Relaxed crystal structures

VMo2Re (Immm), relaxed in r2SCAN:
{"group": "Immm", "cell": {"a": 3.089, "b": 4.349, "c": 8.779}, "sites": [["V", "2a", 0, 0, 0], ["Mo", "4j", 0.5, 0, 0.2483], ["Re", "2c", 0.5, 0.5, 0]]}

Ta2VRe (Fm-3m), relaxed in r2SCAN:
{"group": "Fm-3m", "cell": {"a": 6.344}, "sites": [["V", "4a", 0, 0, 0], ["Re", "4b", 0.5, 0.5, 0.5], ["Ta", "8c", 0.25, 0.25, 0.25]]}

Ta2VRe (Fm-3m), no spin, relaxed in r2SCAN:
{"group": "Fm-3m", "cell": {"a": 6.334}, "sites": [["V", "4a", 0, 0, 0], ["Re", "4b", 0.5, 0.5, 0.5], ["Ta", "8c", 0.25, 0.25, 0.25]]}

NbVW2 (Fm-3m), relaxed in r2SCAN:
{"group": "Fm-3m", "cell": {"a": 6.3}, "sites": [["V", "4a", 0, 0, 0], ["Nb", "4b", 0.5, 0.5, 0.5], ["W", "8c", 0.25, 0.25, 0.25]]}

TaVW2 (Fm-3m), relaxed in r2SCAN:
{"group": "Fm-3m", "cell": {"a": 6.304}, "sites": [["V", "4a", 0, 0, 0], ["Ta", "4b", 0.5, 0.5, 0.5], ["W", "8c", 0.25, 0.25, 0.25]]}

TaVW2 (F-43m), relaxed in r2SCAN:
{"group": "F-43m", "cell": {"a": 6.309}, "sites": [["W", "4a", 0, 0, 0], ["W", "4c", 0.25, 0.25, 0.25], ["V", "4b", 0.5, 0.5, 0.5], ["Ta", "4d", 0.75, 0.75, 0.75]]}

VRe2Al (Fm-3m), relaxed in r2SCAN:
{"group": "Fm-3m", "cell": {"a": 6.063}, "sites": [["V", "4a", 0, 0, 0], ["Al", "4b", 0.5, 0.5, 0.5], ["Re", "8c", 0.25, 0.25, 0.25]]}

VMoRe2 (Fm-3m), relaxed in r2SCAN:
{"group": "Fm-3m", "cell": {"a": 6.152}, "sites": [["V", "4a", 0, 0, 0], ["Mo", "4b", 0.5, 0.5, 0.5], ["Re", "8c", 0.25, 0.25, 0.25]]}

VMoRe2 (Fm-3m), no spin, relaxed in r2SCAN:
{"group": "Fm-3m", "cell": {"a": 6.151}, "sites": [["V", "4a", 0, 0, 0], ["Mo", "4b", 0.5, 0.5, 0.5], ["Re", "8c", 0.25, 0.25, 0.25]]}

VW2Mo (Fm-3m), relaxed in r2SCAN:
{"group": "Fm-3m", "cell": {"a": 6.23}, "sites": [["V", "4a", 0, 0, 0], ["Mo", "4b", 0.5, 0.5, 0.5], ["W", "8c", 0.25, 0.25, 0.25]]}

TaVW2 (Immm), relaxed in r2SCAN:
{"group": "Immm", "cell": {"a": 3.15, "b": 4.503, "c": 8.852}, "sites": [["V", "2a", 0, 0, 0], ["W", "4j", 0.5, 0, 0.2448], ["Ta", "2c", 0.5, 0.5, 0]]}

Ta2VRe (P4/mmm), relaxed in r2SCAN:
{"group": "P4/mmm", "cell": {"a": 4.48, "c": 3.187}, "sites": [["V", "1a", 0, 0, 0], ["Re", "1c", 0.5, 0.5, 0], ["Ta", "2e", 0, 0.5, 0.5]]}
